Relaxed structures from a DFT study of Ga on Si's site at the 90° Shockley partial in Si (Fd-3m)

They can include metastable forms and reference structures, such as a clean host or a free molecule. Learned potentials proposed many of the starting structures, and made any amorphous part.

The defect in the dipole's cell (GaSi575, charge -1), relaxed in r2SCAN:
576
Lattice="18.8433 -18.9121 -0.0004 21.0148 18.9121 -0.0003 0 0 15.3992" pbc="T T T"
Si 23.082 -12.991 0.045
Si 18.671 -12.2 0.042
Si 25.255 -12.158 0.035
Si 11.931 -9.846 0.035
Si 14.17 -9.046 0.001
Si 9.704 -5.787 0.049
Si 30.718 5.799 0.049
Si 26.268 9.061 -0.001
Si 28.503 9.857 0.028
Si 15.171 12.168 0.035
Si 21.005 -16.151 0.106
Si 16.554 -15.346 0.097
Si 16.455 -12.987 0.051
Si 7.473 -6.655 0.055
Si 9.695 -3.37 0.069
Si 31.778 -2.887 0.128
Si 5.063 -2.749 0.113
Si 35.357 2.761 0.112
Si 8.646 2.896 0.128
Si 30.729 3.382 0.069
Si 4.338 3.569 0.103
Si 32.949 6.666 0.054
Si 21.75 12.205 0.052
Si 17.346 12.998 0.051
Si 23.965 12.995 0.055
Si 17.243 15.353 0.104
Si 23.866 15.356 0.099
Si 19.415 16.172 0.103
Si 37.941 -0.386 0.196
Si 2.478 0.404 0.199
Si 4.736 -0.393 0.265
Si 35.685 0.406 0.264
Si 31.335 -0.609 0.534
Si 9.088 0.618 0.533
Si 29.064 -0.618 1.422
Si 11.358 0.628 1.421
Si 15.745 -0.395 1.687
Si 22.417 -0.383 1.748
Si 18.008 0.398 1.748
Si 24.68 0.407 1.687
Si 26.372 -5.925 1.839
Si 26.434 -3.586 1.799
Si 13.149 -3.472 1.822
Si 19.902 -3.538 1.822
Si 28.649 -2.9 1.782
Si 15.45 -2.74 1.815
Si 22.139 -2.732 1.811
Si 18.289 2.747 1.811
Si 24.973 2.752 1.816
Si 11.775 2.909 1.781
Si 27.274 3.486 1.822
Si 13.99 3.596 1.799
Si 20.524 3.56 1.822
Si 14.054 5.934 1.838
Si 15.295 -9.836 1.931
Si 21.947 -9.843 1.916
Si 28.52 -9.798 1.862
Si 17.526 -9.052 1.918
Si 24.143 -9.036 1.905
Si 30.74 -6.788 1.857
Si 17.56 -6.689 1.874
Si 24.166 -6.693 1.862
Si 13.084 -5.853 1.879
Si 19.793 -5.897 1.864
Si 20.636 5.919 1.869
Si 27.336 5.867 1.88
Si 16.259 6.705 1.864
Si 22.874 6.707 1.858
Si 9.686 6.798 1.857
Si 16.273 9.051 1.896
Si 22.909 9.057 1.902
Si 11.903 9.808 1.862
Si 18.467 9.844 1.926
Si 25.128 9.837 1.915
Si 17.693 -16.14 2.03
Si 19.891 -15.347 2.023
Si 13.091 -13.014 1.985
Si 19.786 -12.992 1.973
Si 15.318 -12.207 1.97
Si 21.983 -12.197 1.963
Si 10.813 -9.024 1.961
Si 10.826 -6.619 1.962
Si 32.92 -5.983 1.967
Si 6.309 -5.889 1.985
Si 32.859 -3.651 2.04
Si 6.242 -3.515 2.024
Si 34.989 -2.759 2.039
Si 8.463 -2.649 2.03
Si 31.958 2.66 2.031
Si 5.437 2.771 2.038
Si 34.179 3.526 2.023
Si 7.566 3.661 2.041
Si 7.508 5.993 1.967
Si 29.594 6.631 1.961
Si 29.609 9.037 1.961
Si 18.45 12.203 1.966
Si 25.097 12.212 1.977
Si 20.643 13.018 1.983
Si 20.526 15.367 2.014
Si 22.728 16.153 2.032
Si 1.408 -0.399 2.118
Si 39.014 0.412 2.117
Si 34.62 -0.412 2.213
Si 5.804 0.425 2.212
Si 8.084 -0.311 2.393
Si 32.34 0.322 2.393
Si 12.371 -0.307 3.416
Si 28.05 0.315 3.417
Si 25.756 -0.396 3.587
Si 14.665 0.402 3.586
Si 29.653 -3.748 3.733
Si 16.553 -3.537 3.746
Si 23.205 -3.528 3.739
Si 18.815 -2.747 3.743
Si 25.428 -2.739 3.715
Si 12.022 -2.647 3.739
Si 19.085 -0.396 3.679
Si 21.341 0.414 3.679
Si 14.993 2.743 3.715
Si 28.398 2.658 3.739
Si 21.61 2.766 3.743
Si 17.212 3.532 3.739
Si 23.872 3.558 3.746
Si 10.772 3.757 3.733
Si 18.639 -9.84 3.847
Si 25.226 -9.824 3.834
Si 20.853 -9.046 3.836
Si 27.422 -9.05 3.789
Si 14.198 -6.665 3.808
Si 20.886 -6.688 3.793
Si 27.427 -6.73 3.769
Si 29.646 -6.053 3.77
Si 16.453 -5.899 3.794
Si 23.1 -5.884 3.782
Si 17.32 5.883 3.782
Si 23.963 5.921 3.794
Si 10.78 6.062 3.77
Si 12.999 6.74 3.769
Si 19.521 6.704 3.792
Si 26.221 6.681 3.808
Si 19.551 9.048 3.835
Si 13.003 9.06 3.789
Si 15.199 9.833 3.835
Ga 21.787 9.851 3.847
Si 16.554 -15.347 3.947
Si 16.455 -12.987 3.901
Si 23.082 -12.991 3.895
Si 18.671 -12.2 3.892
Si 25.255 -12.158 3.885
Si 11.93 -9.846 3.885
Si 14.169 -9.046 3.851
Si 7.47 -6.656 3.904
Si 9.701 -5.788 3.899
Si 9.693 -3.372 3.919
Si 30.728 3.382 3.918
Si 30.717 5.799 3.898
Si 32.948 6.667 3.904
Si 26.245 9.063 3.851
Si 28.487 9.856 3.884
Si 15.173 12.167 3.886
Si 21.748 12.233 3.894
Si 17.347 12.999 3.895
Si 23.955 13.013 3.901
Si 23.88 15.365 3.947
Si 21.006 -16.151 3.956
Si 31.779 -2.887 3.978
Si 5.071 -2.737 3.962
Si 37.943 -0.392 4.049
Si 2.479 0.405 4.049
Si 35.357 2.759 3.961
Si 8.646 2.897 3.978
Si 4.339 3.569 3.954
Si 17.244 15.352 3.954
Si 19.419 16.164 3.956
Si 4.74 -0.385 4.115
Si 35.686 0.404 4.114
Si 31.335 -0.609 4.384
Si 9.088 0.618 4.383
Si 29.064 -0.618 5.271
Si 11.359 0.628 5.271
Si 15.746 -0.395 5.536
Si 24.68 0.407 5.536
Si 26.435 -3.586 5.648
Si 28.649 -2.9 5.631
Si 22.417 -0.383 5.597
Si 18.009 0.398 5.598
Si 11.776 2.909 5.632
Si 13.99 3.596 5.648
Si 28.52 -9.798 5.711
Si 30.74 -6.788 5.707
Si 17.56 -6.689 5.723
Si 24.166 -6.692 5.712
Si 13.084 -5.853 5.729
Si 19.793 -5.898 5.713
Si 26.372 -5.925 5.689
Si 13.149 -3.472 5.672
Si 19.902 -3.538 5.672
Si 15.45 -2.74 5.665
Si 22.139 -2.732 5.661
Si 18.289 2.747 5.66
Si 24.973 2.752 5.664
Si 27.274 3.486 5.672
Si 20.525 3.56 5.672
Si 14.054 5.935 5.69
Si 20.635 5.92 5.706
Si 27.336 5.867 5.728
Si 16.259 6.705 5.71
Si 22.874 6.709 5.738
Si 9.686 6.798 5.707
Si 11.903 9.808 5.712
Si 13.091 -13.014 5.834
Si 19.786 -12.992 5.823
Si 15.318 -12.207 5.82
Si 21.983 -12.197 5.813
Si 15.295 -9.836 5.78
Si 21.947 -9.843 5.766
Si 17.526 -9.052 5.767
Si 10.813 -9.024 5.81
Si 24.143 -9.036 5.754
Si 10.826 -6.619 5.811
Si 32.919 -5.983 5.816
Si 6.309 -5.889 5.834
Si 7.508 5.993 5.816
Si 29.594 6.631 5.811
Si 29.608 9.037 5.81
Si 16.272 9.051 5.765
Si 22.91 9.06 5.783
Si 18.465 9.844 5.755
Si 25.129 9.838 5.795
Si 18.45 12.203 5.811
Si 25.098 12.213 5.814
Si 20.643 13.021 5.814
Si 17.693 -16.141 5.88
Si 19.891 -15.348 5.873
Si 32.86 -3.651 5.89
Si 6.242 -3.515 5.873
Si 34.989 -2.759 5.888
Si 8.463 -2.649 5.882
Si 31.958 2.66 5.88
Si 5.437 2.771 5.89
Si 34.179 3.526 5.873
Si 7.566 3.661 5.891
Si 20.526 15.368 5.882
Si 22.729 16.153 5.877
Si 1.408 -0.399 5.968
Si 39.014 0.411 5.968
Si 34.62 -0.412 6.063
Si 5.804 0.425 6.065
Si 8.084 -0.311 6.243
Si 32.34 0.322 6.243
Si 12.375 -0.303 7.266
Si 28.05 0.315 7.266
Si 25.756 -0.396 7.436
Si 14.669 0.407 7.436
Si 19.085 -0.397 7.529
Si 21.341 0.411 7.529
Si 27.421 -9.05 7.638
Si 20.886 -6.688 7.643
Si 27.427 -6.73 7.618
Si 29.646 -6.053 7.62
Si 16.453 -5.9 7.643
Si 23.1 -5.885 7.631
Si 29.652 -3.748 7.582
Si 16.553 -3.537 7.596
Si 23.204 -3.528 7.589
Si 18.815 -2.748 7.593
Si 25.427 -2.74 7.564
Si 12.024 -2.645 7.589
Si 28.399 2.657 7.588
Si 15 2.751 7.565
Si 21.611 2.762 7.592
Si 17.222 3.543 7.588
Si 23.877 3.541 7.603
Si 10.772 3.757 7.583
Si 17.327 5.9 7.63
Si 23.973 5.899 7.645
Si 10.779 6.062 7.621
Si 12.997 6.739 7.619
Si 19.542 6.705 7.638
Si 12.994 9.06 7.643
Si 23.082 -12.991 7.745
Si 18.671 -12.2 7.741
Si 25.254 -12.158 7.735
Si 11.931 -9.846 7.734
Si 18.639 -9.84 7.697
Si 25.225 -9.824 7.684
Si 14.17 -9.046 7.7
Si 20.853 -9.047 7.685
Si 14.198 -6.665 7.658
Si 9.704 -5.786 7.749
Si 30.718 5.799 7.747
Si 26.225 6.678 7.66
Si 19.576 9.064 7.676
Si 26.268 9.061 7.703
Si 15.188 9.834 7.689
Si 21.8 9.842 7.698
Si 28.503 9.857 7.741
Si 15.171 12.168 7.736
Si 21.75 12.206 7.733
Si 17.346 12.998 7.739
Si 23.965 12.995 7.747
Si 21.005 -16.151 7.806
Si 16.554 -15.347 7.796
Si 16.455 -12.987 7.751
Si 7.473 -6.655 7.753
Si 9.695 -3.37 7.769
Si 31.778 -2.887 7.827
Si 5.063 -2.749 7.811
Si 35.357 2.76 7.811
Si 8.646 2.897 7.828
Si 30.729 3.382 7.768
Si 4.338 3.569 7.804
Si 32.949 6.666 7.753
Si 17.243 15.352 7.803
Si 23.867 15.356 7.795
Si 19.415 16.172 7.81
Si 37.941 -0.386 7.902
Si 2.478 0.404 7.899
Si 4.736 -0.393 7.964
Si 35.684 0.406 7.965
Si 31.335 -0.609 8.233
Si 9.089 0.619 8.234
Si 29.065 -0.619 9.121
Si 11.36 0.629 9.121
Si 15.746 -0.393 9.386
Si 22.417 -0.385 9.447
Si 18.009 0.398 9.447
Si 24.682 0.4 9.389
Si 26.371 -5.926 9.538
Si 26.434 -3.588 9.497
Si 13.15 -3.471 9.522
Si 19.903 -3.539 9.522
Si 28.649 -2.901 9.481
Si 15.45 -2.739 9.515
Si 22.139 -2.734 9.511
Si 18.288 2.748 9.509
Si 24.978 2.743 9.518
Si 11.777 2.911 9.481
Si 27.277 3.483 9.523
Si 13.992 3.597 9.498
Si 20.525 3.554 9.521
Si 14.055 5.936 9.539
Si 15.296 -9.836 9.629
Si 21.946 -9.843 9.615
Si 28.516 -9.798 9.563
Si 17.527 -9.052 9.616
Si 24.141 -9.037 9.604
Si 30.739 -6.788 9.557
Si 17.561 -6.689 9.573
Si 24.165 -6.693 9.561
Si 13.085 -5.852 9.579
Si 19.794 -5.898 9.563
Si 20.632 5.914 9.56
Si 27.339 5.864 9.578
Si 16.261 6.705 9.56
Si 22.867 6.702 9.572
Si 9.684 6.797 9.558
Si 16.283 9.049 9.604
Si 22.894 9.068 9.621
Si 11.898 9.808 9.565
Si 25.13 9.846 9.629
Si 18.482 9.852 9.61
Si 17.693 -16.139 9.73
Si 19.891 -15.347 9.723
Si 13.092 -13.014 9.684
Si 19.785 -12.992 9.672
Si 15.318 -12.206 9.669
Si 21.983 -12.197 9.663
Si 10.82 -9.023 9.663
Si 10.828 -6.618 9.661
Si 32.918 -5.982 9.666
Si 6.315 -5.888 9.684
Si 32.858 -3.65 9.741
Si 6.242 -3.515 9.723
Si 34.987 -2.76 9.738
Si 8.463 -2.649 9.731
Si 31.959 2.659 9.729
Si 5.436 2.768 9.739
Si 34.18 3.525 9.723
Si 7.565 3.66 9.741
Si 7.506 5.991 9.666
Si 29.598 6.63 9.662
Si 29.618 9.036 9.663
Si 18.442 12.207 9.661
Si 25.102 12.217 9.668
Si 20.642 13 9.668
Si 20.531 15.357 9.722
Si 22.728 16.151 9.728
Si 1.407 -0.4 9.817
Si 39.014 0.413 9.818
Si 34.619 -0.412 9.913
Si 5.803 0.421 9.913
Si 8.084 -0.311 10.093
Si 32.339 0.321 10.093
Si 12.375 -0.303 11.116
Si 28.051 0.312 11.116
Si 25.758 -0.403 11.286
Si 14.67 0.408 11.286
Si 29.651 -3.748 11.432
Si 16.554 -3.536 11.446
Si 23.205 -3.53 11.439
Si 18.816 -2.748 11.443
Si 25.428 -2.744 11.415
Si 12.024 -2.645 11.439
Si 19.085 -0.397 11.379
Si 21.342 0.411 11.379
Si 28.401 2.655 11.439
Si 15 2.751 11.415
Si 21.611 2.762 11.443
Si 17.223 3.542 11.439
Si 23.874 3.548 11.446
Si 10.773 3.758 11.432
Si 18.639 -9.84 11.547
Si 25.222 -9.825 11.534
Si 20.853 -9.047 11.536
Si 27.417 -9.05 11.488
Si 14.2 -6.664 11.508
Si 20.885 -6.689 11.493
Si 27.425 -6.73 11.468
Si 29.644 -6.053 11.47
Si 16.454 -5.899 11.493
Si 23.1 -5.886 11.482
Si 17.326 5.899 11.481
Si 23.97 5.912 11.493
Si 10.78 6.063 11.47
Si 12.999 6.74 11.468
Si 19.542 6.702 11.492
Si 26.226 6.677 11.508
Si 13.002 9.06 11.489
Si 19.571 9.061 11.535
Si 15.2 9.834 11.534
Si 21.79 9.849 11.547
Si 16.554 -15.346 11.646
Si 16.455 -12.986 11.601
Si 23.081 -12.992 11.594
Si 18.67 -12.2 11.591
Si 25.253 -12.159 11.585
Si 11.937 -9.846 11.584
Si 14.174 -9.045 11.551
Si 7.473 -6.655 11.604
Si 9.704 -5.787 11.598
Si 9.694 -3.37 11.619
Si 30.73 3.381 11.618
Si 30.72 5.798 11.598
Si 32.951 6.667 11.603
Si 26.255 9.06 11.551
Si 28.496 9.858 11.584
Si 15.171 12.168 11.585
Si 21.75 12.21 11.592
Si 17.345 12.999 11.595
Si 23.967 12.996 11.601
Si 23.866 15.356 11.647
Si 21.005 -16.152 11.656
Si 31.777 -2.887 11.677
Si 5.063 -2.75 11.662
Si 37.944 -0.393 11.748
Si 2.478 0.402 11.748
Si 35.358 2.759 11.661
Si 8.647 2.897 11.678
Si 4.338 3.568 11.653
Si 17.242 15.353 11.653
Si 19.419 16.161 11.656
Si 4.736 -0.393 11.814
Si 35.686 0.403 11.814
Si 31.334 -0.608 12.084
Si 9.089 0.618 12.083
Si 29.064 -0.619 12.972
Si 11.36 0.629 12.971
Si 15.746 -0.393 13.236
Si 24.682 0.4 13.233
Si 26.434 -3.588 13.349
Si 28.649 -2.901 13.332
Si 22.417 -0.385 13.297
Si 18.009 0.398 13.297
Si 11.777 2.91 13.331
Si 13.992 3.597 13.348
Si 28.516 -9.798 13.409
Si 30.739 -6.788 13.406
Si 17.561 -6.689 13.423
Si 24.165 -6.693 13.412
Si 13.085 -5.852 13.428
Si 19.794 -5.898 13.413
Si 26.371 -5.926 13.389
Si 13.15 -3.471 13.372
Si 19.903 -3.539 13.372
Si 15.45 -2.739 13.365
Si 22.139 -2.734 13.36
Si 18.288 2.748 13.361
Si 24.977 2.743 13.361
Si 27.277 3.483 13.37
Si 20.525 3.554 13.372
Si 14.055 5.936 13.389
Si 20.632 5.914 13.415
Si 27.339 5.864 13.428
Si 16.261 6.705 13.413
Si 22.867 6.702 13.424
Si 9.684 6.797 13.406
Si 11.899 9.808 13.409
Si 13.092 -13.014 13.534
Si 19.785 -12.992 13.522
Si 15.318 -12.206 13.52
Si 21.983 -12.197 13.513
Si 15.296 -9.836 13.481
Si 21.946 -9.843 13.466
Si 17.528 -9.052 13.467
Si 10.82 -9.023 13.508
Si 24.141 -9.037 13.455
Si 10.828 -6.618 13.511
Si 32.918 -5.982 13.516
Si 6.315 -5.888 13.535
Si 7.506 5.991 13.516
Si 29.598 6.63 13.51
Si 16.283 9.049 13.455
Si 29.618 9.036 13.507
Si 22.893 9.068 13.463
Si 25.13 9.845 13.482
Si 18.482 9.851 13.471
Si 18.442 12.207 13.515
Si 25.102 12.217 13.522
Si 20.642 13 13.528
Si 17.693 -16.139 13.578
Si 19.891 -15.347 13.572
Si 32.858 -3.651 13.589
Si 6.242 -3.515 13.574
Si 34.987 -2.759 13.589
Si 8.463 -2.649 13.581
Si 31.959 2.659 13.58
Si 5.436 2.768 13.589
Si 34.18 3.525 13.572
Si 7.565 3.66 13.59
Si 20.531 15.357 13.574
Si 22.728 16.151 13.581
Si 1.407 -0.4 13.667
Si 39.014 0.414 13.665
Si 34.619 -0.412 13.763
Si 5.802 0.421 13.763
Si 8.083 -0.311 13.942
Si 32.339 0.322 13.942
Si 12.375 -0.303 14.966
Si 28.05 0.315 14.967
Si 25.756 -0.396 15.137
Si 14.669 0.408 15.136
Si 19.085 -0.397 15.229
Si 21.341 0.412 15.228
Si 27.422 -9.05 15.338
Si 20.886 -6.688 15.343
Si 27.427 -6.73 15.319
Si 29.646 -6.053 15.32
Si 16.453 -5.9 15.343
Si 23.1 -5.885 15.332
Si 29.652 -3.748 15.282
Si 16.553 -3.537 15.296
Si 23.204 -3.528 15.289
Si 18.815 -2.748 15.292
Si 25.427 -2.74 15.265
Si 12.024 -2.645 15.288
Si 28.399 2.657 15.289
Si 15 2.751 15.265
Si 21.611 2.762 15.293
Si 17.222 3.543 15.29
Si 23.877 3.541 15.289
Si 10.772 3.757 15.282
Si 17.327 5.9 15.333
Si 23.973 5.898 15.34
Si 10.779 6.062 15.319
Si 12.998 6.739 15.318
Si 19.543 6.704 15.346
Si 12.995 9.06 15.334
Si 18.639 -9.84 15.397
Si 25.225 -9.824 15.384
Si 20.853 -9.047 15.386
Si 14.198 -6.665 15.358
Si 26.225 6.678 15.356
Si 19.576 9.064 15.394
Si 15.189 9.833 15.38
Si 21.8 9.842 15.396
